Relaxed structures from a DFT study of one Pd atom on free-standing monolayer 1H-WSe2 with one W vacancy

They can include metastable forms and reference structures, such as a clean host or a free molecule. Learned potentials proposed many of the starting structures, and made any amorphous part.

A slab (PdSe54W26), relaxed in r2SCAN+rVV10:
81
Lattice="14.8463 8.5715 0 -14.8463 8.5715 0 0 0 17" pbc="T T F"
Se 13.042 7.53 6.694
Se -3.303 1.923 6.836
Se 8.206 4.738 6.843
Se 6.569 7.602 6.846
Se 9.821 7.596 6.798
Se -4.979 10.46 6.846
Se -1.664 10.467 6.84
Se 8.231 10.469 6.84
Se -3.357 13.28 6.799
Se 0.014 13.322 6.837
Se 4.925 4.741 6.878
Se -4.953 4.766 6.856
Se -1.646 4.802 6.858
Se 1.645 4.782 6.882
Se -9.882 7.606 6.883
Se -6.605 7.613 6.865
Se -3.311 7.622 6.856
Se -0.003 7.625 6.869
Se 3.29 7.617 6.865
Se -8.278 10.466 6.878
Se 1.651 10.472 6.856
Se 4.945 10.466 6.856
Se 3.335 13.317 6.859
Se 6.6 13.328 6.87
Se -0.032 1.923 6.994
Se 3.26 1.882 6.956
Se 1.649 16.154 6.996
W 11.491 8.544 8.421
W -1.702 14.252 8.421
W -6.593 5.709 8.53
W -3.305 5.726 8.528
W 3.296 5.728 8.548
W 6.58 5.706 8.524
W 9.871 5.699 8.479
W -8.238 8.562 8.548
W -4.958 8.571 8.524
W -1.664 8.58 8.522
W 1.647 8.58 8.53
W 4.943 8.564 8.525
W 8.218 8.559 8.503
W -6.615 11.417 8.524
W -3.325 11.41 8.503
W -0.017 11.421 8.507
W 3.306 11.418 8.529
W 6.598 11.413 8.522
W 9.881 11.418 8.506
W -1.723 2.948 8.555
W 4.945 2.855 8.566
W 1.625 2.958 8.607
W -9.881 5.704 8.552
W -0.001 5.734 8.551
W -11.473 8.5 8.608
W 1.691 14.177 8.557
Pd 0.524 0.303 8.744
Se 13.272 7.663 9.974
Se 9.894 7.605 10.142
Se -3.314 13.338 10.143
Se 3.301 1.906 10.238
Se -4.949 4.744 10.188
Se -1.672 4.821 10.233
Se 4.95 4.771 10.214
Se 8.246 4.761 10.176
Se -6.58 7.608 10.203
Se -3.31 7.631 10.192
Se 3.298 7.64 10.203
Se 6.595 7.611 10.188
Se -0.012 7.651 10.199
Se 11.523 10.428 10.152
Se -8.24 10.474 10.214
Se -4.958 10.477 10.188
Se -1.669 10.484 10.181
Se 1.634 10.485 10.188
Se 4.954 10.461 10.193
Se 8.244 10.456 10.18
Se -0.055 13.337 10.153
Se 3.339 13.285 10.234
Se 6.619 13.308 10.199
Se -0.034 2.085 10.304
Se 1.658 4.848 10.253
Se -9.819 7.584 10.254
Se 1.789 16.072 10.306

A slab (PdSe54W26), relaxed in r2SCAN+rVV10:
81
Lattice="14.8463 8.5715 0 -14.8463 8.5715 0 0 0 17" pbc="T T F"
Se 1.802 16.078 6.696
Se -9.824 7.573 6.8
Se -6.571 7.579 6.848
Se -8.234 10.446 6.841
Se 1.663 10.444 6.841
Se 4.977 10.437 6.848
Se -11.546 10.472 6.837
Se -0.016 13.299 6.836
Se 3.356 13.257 6.8
Se 6.638 13.287 6.844
Se -4.927 4.718 6.879
Se 4.951 4.743 6.857
Se -1.647 4.76 6.882
Se 1.644 4.78 6.859
Se -3.292 7.594 6.866
Se 0.002 7.603 6.87
Se 3.309 7.6 6.857
Se 6.603 7.59 6.866
Se 9.88 7.582 6.882
Se -4.948 10.442 6.857
Se -1.653 10.448 6.857
Se 8.276 10.444 6.879
Se -6.604 13.305 6.87
Se -3.338 13.293 6.859
Se 0.031 1.901 6.993
Se 11.584 10.432 6.955
Se -1.652 16.13 6.993
W -11.494 8.522 8.423
W 1.699 14.229 8.421
W -6.582 5.683 8.526
W -3.297 5.705 8.549
W 3.304 5.704 8.53
W 6.591 5.686 8.531
W -8.221 8.536 8.505
W -4.945 8.541 8.526
W 4.956 8.548 8.526
W 8.237 8.539 8.549
W -1.649 8.556 8.531
W 1.662 8.557 8.523
W -9.884 11.396 8.508
W -6.6 11.389 8.523
W -3.308 11.394 8.529
W 0.015 11.398 8.508
W 3.323 11.387 8.505
W 6.613 11.394 8.526
W 4.974 14.248 8.481
W -1.627 2.935 8.607
W 1.721 2.926 8.556
W -0.001 5.713 8.552
W 11.471 8.477 8.606
W 9.9 11.404 8.566
W -1.695 14.154 8.555
W -4.969 14.252 8.551
Pd 14.32 8.852 8.741
Se 1.573 16.212 9.975
Se -9.896 7.582 10.144
Se 3.311 13.316 10.144
Se -4.952 4.747 10.215
Se 4.948 4.722 10.189
Se 1.67 4.799 10.234
Se -6.597 7.588 10.19
Se -3.3 7.617 10.204
Se 0.011 7.628 10.2
Se 3.308 7.609 10.194
Se 6.579 7.586 10.204
Se -11.526 10.406 10.153
Se -8.247 10.433 10.182
Se -4.956 10.438 10.194
Se -1.636 10.462 10.189
Se 1.667 10.461 10.182
Se 4.956 10.455 10.19
Se 8.239 10.451 10.215
Se 11.544 10.455 10.238
Se -6.621 13.284 10.2
Se -3.342 13.262 10.233
Se 0.051 13.315 10.153
Se 6.599 13.31 10.177
Se 0.032 2.062 10.304
Se -1.659 4.824 10.254
Se 9.818 7.561 10.254
Se -1.791 16.049 10.304

A slab (PdSe54W26), relaxed in r2SCAN+rVV10:
81
Lattice="14.8463 8.5715 0 -14.8463 8.5715 0 0 0 17" pbc="T T F"
Se 0.031 2.065 6.694
Se -1.66 4.825 6.746
Se 9.819 7.561 6.746
Se -1.789 16.049 6.696
Se -4.952 4.748 6.786
Se 4.948 4.721 6.812
Se 1.67 4.799 6.767
Se -6.597 7.588 6.812
Se -3.301 7.618 6.797
Se 0.01 7.628 6.801
Se 3.308 7.608 6.807
Se 6.579 7.586 6.797
Se -11.526 10.405 6.848
Se -8.247 10.434 6.819
Se -4.956 10.439 6.807
Se -1.636 10.462 6.812
Se 1.667 10.46 6.82
Se 4.956 10.455 6.811
Se 8.238 10.451 6.787
Se 11.544 10.455 6.763
Se -6.621 13.285 6.801
Se -3.34 13.263 6.767
Se 0.052 13.313 6.847
Se 6.598 13.31 6.824
Se -9.897 7.582 6.857
Se 3.311 13.315 6.858
Se 1.571 16.211 7.027
Pd 14.321 8.854 8.257
W -1.627 2.936 8.393
W 1.72 2.926 8.444
W -0.001 5.712 8.449
W 11.472 8.477 8.393
W 9.9 11.404 8.435
W -1.692 14.153 8.445
W -4.966 14.253 8.449
W -6.582 5.683 8.476
W -3.298 5.705 8.452
W 3.304 5.703 8.471
W 6.591 5.686 8.47
W -8.221 8.536 8.496
W -4.946 8.542 8.475
W 4.956 8.548 8.475
W 8.237 8.54 8.452
W -1.65 8.556 8.47
W 1.662 8.556 8.478
W -9.884 11.395 8.493
W -6.6 11.39 8.478
W -3.308 11.395 8.471
W 0.015 11.397 8.493
W 3.323 11.387 8.497
W 6.613 11.394 8.476
W 4.973 14.248 8.521
W -11.494 8.52 8.579
W 1.699 14.227 8.579
Se 0.03 1.903 10.006
Se 11.584 10.432 10.045
Se -1.649 16.131 10.005
Se -4.927 4.718 10.122
Se 4.951 4.743 10.144
Se -1.648 4.761 10.118
Se 1.644 4.78 10.142
Se -3.293 7.594 10.135
Se 0.001 7.602 10.13
Se 3.309 7.599 10.144
Se 6.603 7.59 10.135
Se 9.881 7.583 10.118
Se -4.948 10.443 10.144
Se -1.653 10.448 10.144
Se 8.276 10.444 10.122
Se -6.603 13.306 10.13
Se -3.337 13.294 10.142
Se -9.824 7.573 10.201
Se -6.571 7.579 10.153
Se -8.234 10.446 10.16
Se 1.662 10.443 10.16
Se 4.977 10.437 10.154
Se -11.547 10.471 10.163
Se -0.016 13.297 10.165
Se 3.355 13.256 10.201
Se 6.638 13.287 10.157
Se 1.801 16.078 10.306

A slab (PdSe54W26), relaxed in r2SCAN+rVV10:
81
Lattice="14.8463 8.5715 0 -14.8463 8.5715 0 0 0 17" pbc="T T F"
Se -0.028 2.087 6.696
Se 1.664 4.85 6.745
Se -9.815 7.588 6.745
Se 1.793 16.076 6.696
Se 3.307 1.909 6.761
Se -4.944 4.748 6.81
Se -1.666 4.824 6.765
Se 4.956 4.774 6.785
Se 8.252 4.765 6.822
Se -6.575 7.612 6.795
Se -3.304 7.634 6.805
Se 3.304 7.644 6.795
Se 6.601 7.615 6.809
Se -0.006 7.654 6.799
Se 11.53 10.432 6.846
Se -8.235 10.477 6.784
Se -4.952 10.481 6.809
Se -1.663 10.487 6.817
Se 1.639 10.488 6.81
Se 4.959 10.465 6.806
Se 8.25 10.46 6.818
Se -0.048 13.341 6.847
Se 3.345 13.289 6.766
Se 6.625 13.311 6.799
Se 9.901 7.609 6.855
Se -3.307 13.342 6.855
Se 13.279 7.667 7.026
Pd 0.528 0.305 8.259
W 4.951 2.859 8.433
W -1.717 2.951 8.444
W 1.631 2.96 8.393
W -9.875 5.707 8.447
W 0.005 5.738 8.447
W -11.467 8.504 8.393
W 1.697 14.181 8.444
W -6.587 5.712 8.468
W -3.3 5.729 8.469
W 3.302 5.731 8.45
W 6.586 5.71 8.474
W 9.877 5.703 8.518
W -8.233 8.566 8.45
W -4.952 8.574 8.473
W -1.658 8.583 8.476
W 1.653 8.583 8.468
W 4.949 8.568 8.473
W 8.225 8.562 8.494
W -6.609 11.421 8.473
W -3.319 11.414 8.494
W -0.012 11.424 8.491
W 3.312 11.421 8.47
W 6.604 11.417 8.476
W 9.887 11.422 8.491
W 11.498 8.548 8.577
W -1.696 14.256 8.578
Se -0.026 1.928 10.007
Se 3.267 1.887 10.044
Se 1.656 16.157 10.007
Se 4.931 4.745 10.12
Se -8.239 4.76 10.129
Se -4.947 4.769 10.142
Se -1.64 4.806 10.14
Se 1.652 4.786 10.117
Se -9.876 7.609 10.117
Se -6.599 7.616 10.133
Se -3.305 7.626 10.142
Se 0.002 7.628 10.129
Se 3.296 7.62 10.133
Se -8.272 10.47 10.12
Se 1.657 10.475 10.142
Se 4.951 10.469 10.142
Se 3.342 13.32 10.141
Se -3.297 1.927 10.162
Se 8.212 4.742 10.155
Se 6.575 7.605 10.151
Se 9.828 7.6 10.199
Se -4.973 10.463 10.151
Se -1.659 10.469 10.158
Se 8.237 10.472 10.158
Se -3.352 13.283 10.199
Se 0.02 13.325 10.163
Se 13.049 7.534 10.304

A slab (PdSe54W26), relaxed in r2SCAN+rVV10:
81
Lattice="14.8463 8.5715 0 -14.8463 8.5715 0 0 0 17" pbc="T T F"
Se -13.024 7.55 6.695
Se 13.023 7.55 6.695
Se -3.37 13.276 6.746
Se 3.368 13.276 6.746
Se -3.27 1.942 6.847
Se 3.268 1.942 6.847
Se -8.216 4.749 6.8
Se 8.214 4.749 6.8
Se -4.934 4.767 6.819
Se 4.932 4.767 6.819
Se -9.836 7.601 6.766
Se -6.584 7.615 6.806
Se -3.295 7.618 6.81
Se -0.001 7.613 6.823
Se 3.293 7.618 6.81
Se 6.582 7.615 6.806
Se 9.834 7.601 6.766
Se -8.264 10.478 6.811
Se -4.968 10.459 6.796
Se -1.657 10.463 6.785
Se 1.655 10.463 6.785
Se 4.966 10.459 6.796
Se 8.262 10.478 6.811
Se -0.001 13.323 6.762
Se -1.64 4.763 6.856
Se 1.638 4.763 6.856
Se -0.001 1.808 7.028
Pd -0.001 16.529 8.256
W -11.432 8.581 8.444
W 11.43 8.581 8.444
W -0.001 11.425 8.433
W -1.75 14.249 8.393
W 1.748 14.249 8.393
W -4.968 14.269 8.448
W 4.966 14.269 8.448
W -4.949 2.869 8.493
W 4.947 2.868 8.493
W -6.586 5.715 8.477
W -3.303 5.738 8.495
W -0.001 5.737 8.52
W 3.301 5.738 8.495
W 6.584 5.715 8.477
W -8.236 8.563 8.471
W -4.946 8.572 8.474
W -1.652 8.584 8.474
W 1.65 8.584 8.474
W 4.944 8.572 8.474
W 8.234 8.563 8.47
W -6.607 11.419 8.469
W -3.313 11.417 8.451
W 3.311 11.417 8.451
W 6.605 11.419 8.469
W -1.655 2.911 8.579
W 1.653 2.911 8.579
Se -13.166 7.63 10.005
Se 13.164 7.63 10.005
Se -0.001 13.369 10.044
Se -9.865 7.588 10.142
Se -6.591 7.62 10.143
Se 6.589 7.62 10.143
Se 9.863 7.588 10.141
Se -8.243 10.47 10.143
Se -4.952 10.477 10.134
Se -1.644 10.499 10.121
Se 1.642 10.499 10.121
Se 4.95 10.477 10.134
Se 8.241 10.47 10.143
Se -6.606 13.326 10.13
Se -3.32 13.319 10.117
Se 3.318 13.319 10.118
Se 6.604 13.326 10.13
Se -4.951 4.772 10.159
Se -1.668 4.831 10.2
Se 1.667 4.831 10.2
Se 4.949 4.772 10.159
Se -3.299 7.646 10.152
Se 3.297 7.646 10.152
Se -0.001 7.659 10.156
Se -11.531 10.462 10.164
Se 11.528 10.462 10.164
Se -0.001 2.075 10.305
